Hg2SbBr (P3m1)

Hg2SbBr was modelled from Hg2AsBr (P3m1; itself a randomly generated crystal) by replacing As by Bi, then replacing Bi by Sb.

Method
The geometry is from PBE (GPAW, 550 eV cutoff) under symmetry constraints. Values from the machine-learned potential MACE-MPA-0 and PBEsol+D3(BJ) (VASP) follow a separate relaxation.

Computing times, on virtual CPUs of a shared server
Method | k-points | One run
PBE (GPAW) | 10×10×5 | 2.1 min on 2 CPUs
PBEsol+D3(BJ) (VASP) | 10×10×5 | not given
SCAN (VASP) | 10×10×5 | not given
MACE-MPA-0 | n/a | under 1 s on 1 CPU
One run is the wall time to compute the 4-atom cell from scratch, at fixed geometry with those k-points, plus any analysis of its bands, orbitals and charges, which differs between methods.

A machine-learned potential finds that this structure, once disturbed, distorts and gains at least 79 meV per atom. The density of states is a broadened average over interpolated bands, and can be 20% or more from the value at the Fermi level itself. The formation energy's elemental references include the Br2 molecule. The Fermi velocity is from interpolated bands, which at times puts it 10 to 20% too low.

Properties
Property | PBE | MACE-MPA-0 | PBEsol+D3(BJ)
Formation energy (eV/atom) | −0.131 | −0.132 | n/a
Volume per atom (Å³) | 32.71 | 32.31 | 28.87
Density of states at E_F (states/eV per atom) | 0.35 | n/a | 0.40
Mean Fermi velocity (10⁵ m/s) | 6.7 | n/a | 6.6

It has no band gap in PBE.

Stability
At 0 K, MACE-MPA-0 finds it unstable against strain.

Structure
Trigonal, P3m1 (No. 156), with a = 4.425 Å, c = 7.716 Å
Sb 1b (1/3, 2/3, 0.453)
Br 1a (0, 0, 0.003)
Hg 1c (2/3, 1/3, 0.249), 1a (0, 0, 0.645)